Relaxed structures: Im-3m K(110) on P42/mnm SnO2(100)

3 cells of K(110) on 4 of SnO2(100), with [1-1-1] along [010]; the film is strained by +3.5% and −1.3% in the plane and −0.2% along its normal. The learned potential PET-MAD placed the film on the substrate, for up to three pairs of terminations. DFT then relaxed up to 6 Å on each side of the interface, with the rest of the substrate held and the rest of the film rigid, and the same atoms of each slab alone.

The interface (K12O64Sn32), relaxed in r2SCAN+rVV10:
108
Lattice="0 4.7519 0 -12.8193 0 0 0 0 46.08" pbc="T T F"
O -9.615 1.725 7.101
O -6.411 1.725 7.101
O -3.206 1.725 7.101
O -0.001 1.725 7.101
Sn -11.218 2.321 8.135
Sn -8.013 2.321 8.135
Sn -4.808 2.321 8.135
Sn -1.603 2.321 8.135
O -9.614 3.425 8.994
O -6.41 3.425 8.994
O -3.205 3.425 8.994
O 0 3.425 8.994
O -11.218 0.973 9.652
O -8.013 0.973 9.652
O -4.809 0.973 9.652
O -1.604 0.973 9.652
Sn -9.616 0.005 10.537
Sn -6.411 0.005 10.537
Sn -3.206 0.005 10.537
Sn -0.001 0.005 10.537
O -11.218 3.822 11.445
O -8.013 3.822 11.445
O -4.809 3.822 11.445
O -1.604 3.822 11.445
O -9.614 1.451 11.996
O -6.41 1.451 11.996
O -3.205 1.451 11.996
O 0 1.451 11.996
Sn -11.217 2.376 12.909
Sn -8.012 2.376 12.909
Sn -4.807 2.376 12.909
Sn -1.602 2.376 12.909
O -9.614 3.3 13.832
O -6.41 3.3 13.832
O -3.205 3.3 13.832
O 0 3.3 13.832
O -11.217 0.923 14.361
O -8.012 0.923 14.361
O -4.807 0.923 14.361
O -1.602 0.923 14.361
Sn -9.614 0 15.285
Sn -6.41 0 15.285
Sn -3.205 0 15.285
Sn 0 0 15.285
O -11.217 3.828 16.208
O -8.012 3.828 16.208
O -4.807 3.828 16.208
O -1.602 3.828 16.208
O -9.614 1.452 16.737
O -6.41 1.452 16.737
O -3.205 1.452 16.737
O 0 1.452 16.737
Sn -11.217 2.376 17.661
Sn -8.012 2.376 17.661
Sn -4.807 2.376 17.661
Sn -1.602 2.376 17.661
O -9.614 3.3 18.584
O -6.41 3.3 18.584
O -3.205 3.3 18.584
O 0 3.3 18.584
O -11.217 0.923 19.113
O -8.012 0.923 19.113
O -4.807 0.923 19.113
O -1.602 0.923 19.113
Sn -9.614 0 20.037
Sn -6.41 0 20.037
Sn -3.205 0 20.037
Sn 0 0 20.037
O -11.213 3.832 20.944
O -8.016 3.832 20.945
O -4.802 3.833 20.988
O -1.608 3.833 20.988
O -9.614 1.411 21.508
O -6.393 1.44 21.504
O -0.017 1.44 21.504
O -3.205 1.435 21.567
Sn -11.226 2.362 22.341
Sn -8.002 2.363 22.342
Sn -4.788 2.396 22.472
Sn -1.621 2.395 22.471
O -9.615 3.328 23.243
O -12.765 3.345 23.277
O -6.463 3.346 23.28
O -3.204 3.343 23.49
O -11.181 1.084 23.947
O -8.048 1.084 23.947
O -4.955 1.081 24.02
O -1.453 1.081 24.021
Sn -12.733 4.683 24.741
Sn -9.614 4.715 24.672
Sn -6.495 4.686 24.744
Sn -3.203 0.089 25.068
O -11.109 4.119 25.877
O -8.12 4.121 25.878
O -5.189 4.199 26.121
O -1.223 4.19 26.114
K -5.316 1.939 27.24
K -1.076 1.93 27.233
K -9.605 3.173 27.75
K -3.142 3.908 31.427
K -7.428 0.667 31.568
K -11.761 1.863 31.645
K -0.885 0.391 35.211
K -5.158 1.975 35.211
K -9.431 3.559 35.211
K -7.293 0.39 38.948
K -11.566 1.974 38.948
K -3.02 3.558 38.948

The strained slab of Im-3m K(110) alone (K12), relaxed in r2SCAN+rVV10:
12
Lattice="0 4.7519 0 -12.8193 0 0 0 0 25.6" pbc="T T F"
K -0.975 0.657 7.233
K -5.288 2.157 7.205
K -9.522 3.812 7.232
K -11.502 1.986 10.945
K -2.966 3.535 10.94
K -7.233 0.402 10.954
K -0.784 0.329 14.658
K -5.057 1.913 14.658
K -9.331 3.497 14.658
K -7.193 0.327 18.395
K -11.466 1.911 18.395
K -2.92 3.495 18.395
